Relaxed crystal structures

C6O6N3I3 (C2/c), relaxed in r2SCAN+D4:
{"group": "C2/c", "cell": {"a": 16.172, "b": 9.91, "c": 10.976, "beta": 129.21}, "sites": [["C", "4e", 0, 0.0345, 0.25], ["C", "4e", 0, 0.7543, 0.25], ["C", "8f", 0.0724, 0.039, 0.8865], ["C", "8f", 0.0736, 0.1791, 0.8919], ["O", "8f", 0.0461, 0.4503, 0.7092], ["O", "8f", 0.1304, 0.0583, 0.6193], ["O", "8f", 0.233, 0.0709, 0.5561], ["N", "4e", 0, 0.6055, 0.25], ["N", "8f", 0.1522, 0.0361, 0.5329], ["I", "4e", 0, 0.2446, 0.25], ["I", "8f", 0.1828, 0.2845, 0.1012]]}

CNI (R3m), relaxed in r2SCAN+D4:
{"group": "R3m", "cell": {"a": 6.769, "c": 5.873}, "sites": [["I", "3a", 0, 0, 0], ["C", "3a", 0, 0, 0.3416], ["N", "3a", 0, 0, 0.5388]]}

CNI (R3m), relaxed in rev-vdW-DF2:
{"group": "R3m", "cell": {"a": 6.708, "c": 5.857}, "sites": [["I", "3a", 0, 0, 0], ["C", "3a", 0, 0, 0.3461], ["N", "3a", 0, 0, 0.5454]]}

C3NI (P21/m), relaxed in r2SCAN+D4:
{"group": "P2_1/m", "cell": {"a": 4.324, "b": 6.53, "c": 8.528, "beta": 117.86}, "sites": [["I", "2e", 0.23, 0.25, 0.1688], ["C", "2e", 0.2394, 0.25, 0.4023], ["C", "2e", 0.2341, 0.25, 0.5439], ["C", "2e", 0.2218, 0.25, 0.699], ["N", "2e", 0.2095, 0.25, 0.8324]]}

C2H2NI (C2/m), relaxed in r2SCAN+D4:
{"group": "I2/m", "cell": {"a": 4.565, "b": 8.974, "c": 10.95, "beta": 121.72}, "sites": [["N", "4i", -0.0705, 0, 0.1079], ["C", "8j", -0.0349, 0.1271, 0.0546], ["H", "8j", -0.0625, 0.2303, 0.0991], ["I", "4i", -0.0448, 0, 0.3642]]}

(C4H4N2)(C2I2) (C2/m), relaxed in r2SCAN+D4:
{"group": "I2/m", "cell": {"a": 4.221, "b": 8.63, "c": 13.501, "beta": 115.37}, "sites": [["N", "4i", -0.0689, 0, 0.0916], ["C", "8j", -0.0343, 0.1319, 0.0459], ["H", "8j", -0.0627, 0.2396, 0.0827], ["I", "4i", -0.0568, 0, 0.2989], ["C", "4i", -0.0131, 0, 0.4533]]}

(C4H4N2)(C2I2) (C2/m), relaxed in rev-vdW-DF2:
{"group": "I2/m", "cell": {"a": 4.226, "b": 8.572, "c": 13.479, "beta": 115.86}, "sites": [["N", "4i", -0.0681, 0, 0.0922], ["C", "8j", -0.034, 0.1337, 0.0463], ["H", "8j", -0.0621, 0.2432, 0.0834], ["I", "4i", -0.0584, 0, 0.2963], ["C", "4i", -0.0146, 0, 0.4527]]}

(C4H4N2)(C2I2) (P-1), relaxed in r2SCAN+D4:
{"group": "P-1", "cell": {"a": 4.28, "b": 7.795, "c": 8.293, "alpha": 65.45, "beta": 120.17, "gamma": 101.15}, "sites": [["N", "2i", -0.0589, 0.1057, 0.082], ["C", "2i", -0.2167, 0.153, -0.1165], ["C", "2i", 0.1573, -0.0468, 0.1981], ["H", "2i", -0.3934, 0.2768, -0.2119], ["H", "2i", 0.2859, -0.0856, 0.3595], ["I", "2i", -0.053, 0.3171, 0.2845], ["C", "2i", -0.0144, 0.4586, 0.4485]]}
